Relaxed structures from a DFT study of an adlayer of MoCp on Mo/N-terminated β-Mo2N(001)

They can include metastable forms and reference structures, such as a clean host or a free molecule. Learned potentials proposed many of the starting structures, and made any amorphous part.

A slab (C40H40Mo116N54), relaxed in rev-vdW-DF2 with the first 108 atoms held:
250
Lattice="12.7318 0 0 0 12.7318 0 0 0 30" pbc="T T F"
Mo 2.132 0 6
Mo 6.376 0 6
Mo 10.62 0 6
Mo 2.132 4.244 6
Mo 6.376 4.244 6
Mo 10.62 4.244 6
Mo 2.132 8.488 6
Mo 6.376 8.488 6
Mo 10.62 8.488 6
N 0.01 0 6.094
N 4.254 0 6.094
N 8.498 0 6.094
N 0.01 4.244 6.094
N 4.254 4.244 6.094
N 8.498 4.244 6.094
N 0.01 8.488 6.094
N 4.254 8.488 6.094
N 8.498 8.488 6.094
Mo 0.01 2.122 6.189
Mo 4.254 2.122 6.189
Mo 8.498 2.122 6.189
Mo 0.01 6.366 6.189
Mo 4.254 6.366 6.189
Mo 8.498 6.366 6.189
Mo 0.01 10.61 6.189
Mo 4.254 10.61 6.189
Mo 8.498 10.61 6.189
Mo 2.132 2.122 7.997
Mo 6.376 2.122 7.997
Mo 10.62 2.122 7.997
Mo 2.132 6.366 7.997
Mo 6.376 6.366 7.997
Mo 10.62 6.366 7.997
Mo 2.132 10.61 7.997
Mo 6.376 10.61 7.997
Mo 10.62 10.61 7.997
N 2.132 0 8.091
N 6.376 0 8.091
N 10.62 0 8.091
N 2.132 4.244 8.091
N 6.376 4.244 8.091
N 10.62 4.244 8.091
N 2.132 8.488 8.091
N 6.376 8.488 8.091
N 10.62 8.488 8.091
Mo 0.01 0 8.185
Mo 4.254 0 8.185
Mo 8.498 0 8.185
Mo 0.01 4.244 8.185
Mo 4.254 4.244 8.185
Mo 8.498 4.244 8.185
Mo 0.01 8.488 8.185
Mo 4.254 8.488 8.185
Mo 8.498 8.488 8.185
Mo 0.01 2.122 9.993
Mo 4.254 2.122 9.993
Mo 8.498 2.122 9.993
Mo 0.01 6.366 9.993
Mo 4.254 6.366 9.993
Mo 8.498 6.366 9.993
Mo 0.01 10.61 9.993
Mo 4.254 10.61 9.993
Mo 8.498 10.61 9.993
N 2.132 2.122 10.088
N 6.376 2.122 10.088
N 10.62 2.122 10.088
N 2.132 6.366 10.088
N 6.376 6.366 10.088
N 10.62 6.366 10.088
N 2.132 10.61 10.088
N 6.376 10.61 10.088
N 10.62 10.61 10.088
Mo 2.132 0 10.182
Mo 6.376 0 10.182
Mo 10.62 0 10.182
Mo 2.132 4.244 10.182
Mo 6.376 4.244 10.182
Mo 10.62 4.244 10.182
Mo 2.132 8.488 10.182
Mo 6.376 8.488 10.182
Mo 10.62 8.488 10.182
Mo 0.01 0 11.99
Mo 4.254 0 11.99
Mo 8.498 0 11.99
Mo 0.01 4.244 11.99
Mo 4.254 4.244 11.99
Mo 8.498 4.244 11.99
Mo 0.01 8.488 11.99
Mo 4.254 8.488 11.99
Mo 8.498 8.488 11.99
N 0.01 2.122 12.084
N 4.254 2.122 12.084
N 8.498 2.122 12.084
N 0.01 6.366 12.084
N 4.254 6.366 12.084
N 8.498 6.366 12.084
N 0.01 10.61 12.084
N 4.254 10.61 12.084
N 8.498 10.61 12.084
Mo 2.132 2.122 12.178
Mo 6.376 2.122 12.178
Mo 10.62 2.122 12.178
Mo 2.132 6.366 12.178
Mo 6.376 6.366 12.178
Mo 10.62 6.366 12.178
Mo 2.132 10.61 12.178
Mo 6.376 10.61 12.178
Mo 10.62 10.61 12.178
Mo 10.63 4.258 13.942
Mo 6.363 8.448 13.912
Mo 2.136 0.005 14.008
N 4.253 0.034 14.031
N 8.5 4.247 14.045
N 4.255 4.259 14.028
N 0.016 8.486 14.03
N 0.013 12.711 14.048
N 8.503 0.001 14.087
Mo 6.374 0.081 14.095
N 0.015 4.236 14.061
Mo 2.123 4.206 14.089
Mo 6.38 4.216 14.117
N 4.249 8.518 14.082
N 8.49 8.494 14.054
Mo 10.611 8.513 14.127
Mo 10.627 12.653 14.143
Mo 0.021 2.135 14.222
Mo 4.303 2.131 14.212
Mo 8.424 2.14 14.239
Mo 4.228 6.393 14.246
Mo 8.502 6.37 14.214
Mo 2.146 8.529 14.182
Mo 4.21 10.619 14.231
Mo 8.589 10.598 14.231
Mo 12.723 10.607 14.233
Mo 0.034 6.363 14.251
Mo 2.143 6.404 15.95
Mo 6.435 2.127 16.047
Mo 4.301 4.229 16.013
N 10.656 4.224 15.986
Mo 10.615 6.294 15.993
Mo 6.391 6.43 15.965
N 6.361 8.517 15.96
Mo 12.706 8.518 16.015
Mo 12.693 0.149 16.082
Mo 2.156 2.061 16.081
Mo 10.582 2.129 16.097
Mo 8.382 4.226 16.09
Mo 8.582 8.495 16.109
Mo 6.408 10.628 16.12
Mo 10.533 10.59 16.065
Mo 2.16 10.681 16.081
Mo 4.298 12.635 16.077
Mo 8.515 12.728 16.141
N 6.38 0.059 16.201
Mo 0.069 4.167 16.157
N 2.207 4.411 16.248
Mo 4.256 8.644 16.216
N 2.144 12.727 16.196
N 6.349 4.294 16.316
N 10.647 8.427 16.314
N 10.637 12.669 16.264
N 2.033 8.414 16.431
Mo 8.732 2.334 17.9
H 5.532 1.934 17.993
Mo 10.657 4.333 18.038
Mo 6.304 8.278 18.013
Mo 8.163 10.336 17.952
H 11.336 10.61 18.017
Mo 12.607 2.279 18.072
Mo 2.107 3.454 18.051
Mo 2.688 9.391 18.148
H 4.767 5.685 18.196
Mo 4.796 10.709 18.267
H 7.497 5.583 18.425
H 12.633 9.111 18.445
C 6.544 2.014 18.473
C 10.351 10.553 18.546
H 1.654 12.671 18.478
H 9.357 6.94 18.57
H 12.078 6.959 18.564
H 7.149 12.593 18.621
C 5.396 6.285 18.847
H 9.797 12.698 18.831
C 7.304 0.886 18.947
H 4.605 3.824 18.945
H 1.542 7.02 18.885
C 6.817 6.241 18.957
H 11.862 12.075 18.954
C 0.986 0.524 19.094
H 3.516 0.643 19.145
C 10.016 6.266 19.108
C 11.439 6.264 19.09
H 10.363 8.403 19.1
C 9.648 11.665 19.126
C 6.974 3.157 19.23
H 6.537 4.139 19.183
C 9.911 9.371 19.218
C 12.356 0.227 19.312
C 0.497 8.947 19.35
C 3.843 12.421 19.544
H 2.631 5.561 19.563
C 1.414 7.861 19.573
C 4.915 7.281 19.726
H 1.95 11.179 19.717
C 1.288 1.741 19.777
C 3.896 3.713 19.76
C 3.038 11.23 19.754
C 11.889 5.187 19.893
C 7.194 7.207 19.931
H 3.872 7.525 19.876
C 8.151 1.348 19.992
H 2.301 2.128 19.974
C 9.595 5.209 19.953
C 11.794 1.255 20.118
C 2.865 4.646 20.106
H 0.196 4.94 20.075
C 8.765 11.149 20.111
C 7.942 2.729 20.17
H 8.57 5.019 20.224
C 8.932 9.745 20.172
C 5.087 12.19 20.158
H 5.878 0.185 20.269
H 8.198 7.356 20.296
H 10.764 1.321 20.448
C 0.093 2.179 20.422
C 10.743 4.526 20.423
C 6.025 7.846 20.401
C 3.86 10.255 20.407
H 8.842 0.77 20.59
C 0.224 9.557 20.594
C 5.153 10.848 20.593
H 8.064 11.7 20.728
H 12.307 10.416 20.758
C 4.105 2.872 20.893
H 8.446 9.109 20.9
H 3.499 9.339 20.865
H 4.838 2.074 20.963
H 8.407 3.314 20.953
C 1.656 7.816 20.98
H 0.036 3.041 21.075
H 10.737 3.68 21.104
H 5.999 10.417 21.113
H 5.981 8.567 21.206
C 2.441 4.345 21.421
H 2.305 7.105 21.49
C 0.943 8.857 21.588
C 3.212 3.264 21.901
H 1.66 4.868 21.972
H 0.966 9.11 22.646
H 3.104 2.788 22.874

A slab (C45H45Mo117N54), relaxed in rev-vdW-DF2 with the first 108 atoms held:
261
Lattice="12.7318 0 0 0 12.7318 0 0 0 30" pbc="T T F"
Mo 2.132 0 6
Mo 6.376 0 6
Mo 10.62 0 6
Mo 2.132 4.244 6
Mo 6.376 4.244 6
Mo 10.62 4.244 6
Mo 2.132 8.488 6
Mo 6.376 8.488 6
Mo 10.62 8.488 6
N 0.01 0 6.094
N 4.254 0 6.094
N 8.498 0 6.094
N 0.01 4.244 6.094
N 4.254 4.244 6.094
N 8.498 4.244 6.094
N 0.01 8.488 6.094
N 4.254 8.488 6.094
N 8.498 8.488 6.094
Mo 0.01 2.122 6.189
Mo 4.254 2.122 6.189
Mo 8.498 2.122 6.189
Mo 0.01 6.366 6.189
Mo 4.254 6.366 6.189
Mo 8.498 6.366 6.189
Mo 0.01 10.61 6.189
Mo 4.254 10.61 6.189
Mo 8.498 10.61 6.189
Mo 2.132 2.122 7.997
Mo 6.376 2.122 7.997
Mo 10.62 2.122 7.997
Mo 2.132 6.366 7.997
Mo 6.376 6.366 7.997
Mo 10.62 6.366 7.997
Mo 2.132 10.61 7.997
Mo 6.376 10.61 7.997
Mo 10.62 10.61 7.997
N 2.132 0 8.091
N 6.376 0 8.091
N 10.62 0 8.091
N 2.132 4.244 8.091
N 6.376 4.244 8.091
N 10.62 4.244 8.091
N 2.132 8.488 8.091
N 6.376 8.488 8.091
N 10.62 8.488 8.091
Mo 0.01 0 8.185
Mo 4.254 0 8.185
Mo 8.498 0 8.185
Mo 0.01 4.244 8.185
Mo 4.254 4.244 8.185
Mo 8.498 4.244 8.185
Mo 0.01 8.488 8.185
Mo 4.254 8.488 8.185
Mo 8.498 8.488 8.185
Mo 0.01 2.122 9.993
Mo 4.254 2.122 9.993
Mo 8.498 2.122 9.993
Mo 0.01 6.366 9.993
Mo 4.254 6.366 9.993
Mo 8.498 6.366 9.993
Mo 0.01 10.61 9.993
Mo 4.254 10.61 9.993
Mo 8.498 10.61 9.993
N 2.132 2.122 10.088
N 6.376 2.122 10.088
N 10.62 2.122 10.088
N 2.132 6.366 10.088
N 6.376 6.366 10.088
N 10.62 6.366 10.088
N 2.132 10.61 10.088
N 6.376 10.61 10.088
N 10.62 10.61 10.088
Mo 2.132 0 10.182
Mo 6.376 0 10.182
Mo 10.62 0 10.182
Mo 2.132 4.244 10.182
Mo 6.376 4.244 10.182
Mo 10.62 4.244 10.182
Mo 2.132 8.488 10.182
Mo 6.376 8.488 10.182
Mo 10.62 8.488 10.182
Mo 0.01 0 11.99
Mo 4.254 0 11.99
Mo 8.498 0 11.99
Mo 0.01 4.244 11.99
Mo 4.254 4.244 11.99
Mo 8.498 4.244 11.99
Mo 0.01 8.488 11.99
Mo 4.254 8.488 11.99
Mo 8.498 8.488 11.99
N 0.01 2.122 12.084
N 4.254 2.122 12.084
N 8.498 2.122 12.084
N 0.01 6.366 12.084
N 4.254 6.366 12.084
N 8.498 6.366 12.084
N 0.01 10.61 12.084
N 4.254 10.61 12.084
N 8.498 10.61 12.084
Mo 2.132 2.122 12.178
Mo 6.376 2.122 12.178
Mo 10.62 2.122 12.178
Mo 2.132 6.366 12.178
Mo 6.376 6.366 12.178
Mo 10.62 6.366 12.178
Mo 2.132 10.61 12.178
Mo 6.376 10.61 12.178
Mo 10.62 10.61 12.178
N 0.027 4.237 14.043
N 4.27 4.237 14.042
N 8.514 4.237 14.043
N 0.026 8.481 14.043
N 4.271 8.481 14.043
N 8.514 8.481 14.042
N 0.026 12.725 14.042
N 4.27 12.725 14.043
N 8.514 12.725 14.043
Mo 2.152 4.146 14.139
Mo 6.394 4.147 14.137
Mo 10.639 4.146 14.135
Mo 2.15 8.39 14.135
Mo 6.396 8.389 14.138
Mo 10.638 8.391 14.137
Mo 2.15 12.634 14.137
Mo 6.394 12.635 14.135
Mo 10.639 12.634 14.139
Mo 0.009 2.126 14.181
Mo 4.254 2.125 14.18
Mo 8.498 2.126 14.181
Mo 0.01 6.37 14.18
Mo 4.254 6.369 14.182
Mo 8.498 6.369 14.18
Mo 0.01 10.613 14.181
Mo 4.254 10.613 14.18
Mo 8.497 10.614 14.181
Mo 4.21 0.044 16.119
Mo 8.444 0.045 16.118
Mo 12.697 0.044 16.118
Mo 2.101 2.096 16.096
Mo 6.342 2.095 16.099
Mo 10.585 2.101 16.098
Mo 4.208 4.288 16.118
Mo 8.455 4.288 16.12
Mo 12.688 4.289 16.118
Mo 2.098 6.344 16.097
Mo 6.345 6.341 16.096
Mo 10.586 6.34 16.1
Mo 4.201 8.533 16.118
Mo 8.453 8.532 16.118
Mo 12.698 8.532 16.12
Mo 2.098 10.585 16.1
Mo 6.341 10.589 16.098
Mo 10.589 10.583 16.096
N 2.123 4.189 16.611
N 6.37 4.186 16.618
N 10.611 4.189 16.628
N 2.123 8.432 16.627
N 6.367 8.434 16.611
N 10.613 8.43 16.619
N 2.126 12.675 16.619
N 6.367 12.677 16.628
N 10.611 12.677 16.61
Mo 4.184 2.168 17.934
Mo 8.425 2.171 17.937
Mo 12.673 2.167 17.93
Mo 4.184 6.412 17.93
Mo 8.427 6.412 17.935
Mo 12.671 6.413 17.936
Mo 4.183 10.657 17.937
Mo 8.43 10.655 17.929
Mo 12.67 10.658 17.935
C 1.956 0.147 18.065
C 6.199 0.148 18.073
C 10.442 0.148 18.057
C 1.954 4.392 18.058
C 6.2 4.391 18.064
C 10.443 4.392 18.073
C 1.955 8.635 18.072
C 6.198 8.636 18.058
C 10.443 8.635 18.065
C 2.201 1.578 18.399
C 6.444 1.579 18.406
C 10.689 1.578 18.394
C 0.533 4.159 18.433
C 4.778 4.158 18.435
C 9.021 4.16 18.443
C 2.201 5.822 18.396
C 6.444 5.822 18.397
C 10.689 5.822 18.406
C 0.533 8.403 18.442
C 4.777 8.404 18.433
C 9.022 8.402 18.436
C 2.2 10.066 18.404
C 6.446 10.066 18.396
C 10.688 10.066 18.399
C 0.534 12.647 18.437
C 4.777 12.647 18.443
C 9.021 12.647 18.431
H 2.654 3.713 18.624
H 6.899 3.713 18.633
H 11.14 3.713 18.642
H 2.653 7.957 18.641
H 6.897 7.955 18.624
H 11.143 7.958 18.634
H 2.655 12.201 18.634
H 6.897 12.202 18.642
H 11.142 12.2 18.623
C 0.359 0.764 19.621
C 4.601 0.764 19.627
C 8.851 0.759 19.62
C 1.367 1.781 19.597
C 5.608 1.782 19.604
C 9.857 1.777 19.596
C 0.363 5.003 19.622
C 4.603 5.006 19.62
C 8.845 5.01 19.627
C 1.369 6.021 19.597
C 5.61 6.025 19.596
C 9.854 6.026 19.604
C 4.607 9.248 19.622
C 0.357 9.252 19.625
C 8.846 9.25 19.621
C 1.365 10.27 19.602
C 5.615 10.266 19.597
C 9.853 10.268 19.597
H 3.853 0.631 20.411
H 8.107 0.622 20.407
H 12.344 0.631 20.406
H 1.53 2.536 20.368
H 5.77 2.536 20.375
H 10.025 2.528 20.369
H 3.856 4.873 20.405
H 8.098 4.878 20.412
H 12.35 4.867 20.408
H 1.536 6.773 20.37
H 5.774 6.778 20.367
H 10.016 6.781 20.374
H 3.863 9.113 20.409
H 8.099 9.117 20.405
H 12.342 9.119 20.41
H 1.528 11.024 20.373
H 5.782 11.017 20.37
H 10.016 11.023 20.368
H 3.749 2.909 22.041
H 7.995 2.899 22.026
H 12.235 7.143 22.022
H 7.992 7.153 22.041
H 3.746 11.385 22.022
H 12.239 11.397 22.044
H 12.265 2.93 22.057
H 3.781 7.175 22.06
H 8.021 11.416 22.055
H 3.421 2.631 22.658
H 7.72 2.598 22.658
H 11.949 2.6 22.653
H 3.461 6.838 22.651
H 11.966 6.849 22.659
H 7.666 6.876 22.659
H 3.478 11.093 22.66
H 7.705 11.089 22.653
H 11.91 11.115 22.658
